Relaxed crystal structures

Ba2SrNb2O8 (R-3m), relaxed in r2SCAN:
{"group": "R-3m", "cell": {"a": 6.03, "c": 21.043}, "sites": [["Sr", "3a", 0, 0, 0], ["Ba", "6c", 0, 0, 0.1969], ["Nb", "6c", 0, 0, 0.4023], ["O", "6c", 0, 0, 0.3158], ["O", "18h", 0.1682, 0.8318, 0.5693]]}

Ba2SrNb2O8 (P21/c), relaxed in r2SCAN:
{"group": "P2_1/c", "cell": {"a": 7.7, "b": 6.008, "c": 10.535, "beta": 115.84}, "sites": [["Sr", "2a", 0, 0, 0], ["Ba", "4e", 0.5951, 0.9834, 0.1958], ["Nb", "4e", 0.2062, 0.0031, 0.4029], ["O", "4e", 0.9512, 0.078, 0.3395], ["O", "4e", 0.2779, 0.0369, 0.2564], ["O", "4e", 0.3311, 0.2251, 0.5312], ["O", "4e", 0.2709, 0.7232, 0.4871]]}

Ba2SrNb2O8 (C2/m), relaxed in r2SCAN:
{"group": "C2/m", "cell": {"a": 10.318, "b": 6.054, "c": 14.358, "beta": 104.46}, "sites": [["Ba", "4i", 0.1418, 0, 0.4499], ["Ba", "4i", 0.3479, 0, 0.0497], ["Sr", "4i", 0.2712, 0, 0.7485], ["Nb", "4i", 0.0566, 0, 0.1473], ["Nb", "4i", 0.452, 0, 0.3528], ["O", "4i", 0.1284, 0, 0.8754], ["O", "4i", 0.1533, 0, 0.274], ["O", "4i", 0.3679, 0, 0.5859], ["O", "4i", 0.4664, 0, 0.2272], ["O", "8j", 0.1148, 0.2376, 0.611], ["O", "8j", 0.1169, 0.2453, 0.0937]]}

Ba2Ca(PO4)2 (C2/m), relaxed in r2SCAN:
{"group": "C2/m", "cell": {"a": 9.854, "b": 5.841, "c": 7.498, "beta": 95.45}, "sites": [["Ca", "2a", 0, 0, 0], ["Ba", "4i", 0.3668, 0, 0.2465], ["P", "4i", 0.6933, 0, 0.2284], ["O", "4i", 0.6431, 0, 0.4145], ["O", "4i", 0.8499, 0, 0.2311], ["O", "8j", 0.6349, 0.2144, 0.1256]]}

Ba2SrNb2O8 (P21/m), relaxed in r2SCAN:
{"group": "P2_1/m", "cell": {"a": 7.781, "b": 6.011, "c": 10.42, "beta": 116.54}, "sites": [["Ba", "2e", 0.0013, 0.25, 0.751], ["Sr", "2e", 0.5912, 0.25, 0.9488], ["Ba", "2e", 0.4024, 0.25, 0.5504], ["Nb", "2e", 0.2106, 0.25, 0.1497], ["Nb", "2e", 0.7715, 0.25, 0.3344], ["O", "2e", 0.945, 0.25, 0.0568], ["O", "2e", 0.0345, 0.25, 0.4161], ["O", "2e", 0.3103, 0.25, 0.0181], ["O", "2e", 0.6953, 0.25, 0.479], ["O", "4f", 0.2995, 0.4984, 0.2657], ["O", "4f", 0.6809, 0.5031, 0.2228]]}

Ba2SrNb2O8 (P21), relaxed in r2SCAN:
{"group": "P2_1", "cell": {"a": 7.765, "b": 6.037, "c": 10.441, "beta": 116.74}, "sites": [["Ba", "2a", 0.0008, 0.2325, 0.7515], ["Sr", "2a", 0.589, 0.2854, 0.9494], ["Ba", "2a", 0.4011, 0.25, 0.5495], ["Nb", "2a", 0.2106, 0.2477, 0.1505], ["Nb", "2a", 0.772, 0.2584, 0.3344], ["O", "2a", 0.9443, 0.2556, 0.0569], ["O", "2a", 0.0332, 0.3059, 0.4142], ["O", "2a", 0.3106, 0.225, 0.0195], ["O", "2a", 0.6956, 0.2693, 0.4783], ["O", "2a", 0.3021, 0.4947, 0.2664], ["O", "2a", 0.297, 0.0013, 0.2677], ["O", "2a", 0.6648, 0.4942, 0.2107], ["O", "2a", 0.6982, 0.9911, 0.236]]}

Ba2SrV2O8 (P21/m), relaxed in r2SCAN:
{"group": "P2_1/m", "cell": {"a": 7.704, "b": 5.721, "c": 9.927, "beta": 115.33}, "sites": [["Ba", "2e", 0.0015, 0.25, 0.7534], ["Sr", "2e", 0.6121, 0.25, 0.9538], ["Ba", "2e", 0.3852, 0.25, 0.5447], ["V", "2e", 0.2189, 0.25, 0.1511], ["V", "2e", 0.7685, 0.25, 0.3326], ["O", "2e", 0.9737, 0.25, 0.0661], ["O", "2e", 0.012, 0.25, 0.4082], ["O", "2e", 0.3104, 0.25, 0.0215], ["O", "2e", 0.695, 0.25, 0.4731], ["O", "4f", 0.3018, 0.4935, 0.2606], ["O", "4f", 0.6827, 0.494, 0.2243]]}

Ba2SrV2O8 (R-3m), relaxed in r2SCAN:
{"group": "R-3m", "cell": {"a": 5.721, "c": 41.849}, "sites": [["Ba", "6c", 0, 0, 0.252], ["Ba", "6c", 0, 0, 0.1468], ["Sr", "6c", 0, 0, 0.3512], ["V", "6c", 0, 0, 0.0438], ["V", "6c", 0, 0, 0.4517], ["O", "6c", 0, 0, 0.0843], ["O", "6c", 0, 0, 0.4109], ["O", "18h", 0.8367, 0.1633, 0.0302], ["O", "18h", 0.1616, 0.8384, 0.4661]]}

Ba2SrV2O8 (C2/m), relaxed in r2SCAN:
{"group": "C2/m", "cell": {"a": 10.401, "b": 6.233, "c": 7.505, "beta": 100.6}, "sites": [["Sr", "2a", 0, 0, 0], ["Ba", "4i", 0.377, 0, 0.2326], ["V", "4i", 0.7109, 0, 0.2467], ["O", "4i", 0.6443, 0, 0.437], ["O", "4i", 0.8766, 0, 0.2693], ["O", "8j", 0.6517, 0.2199, 0.119]]}
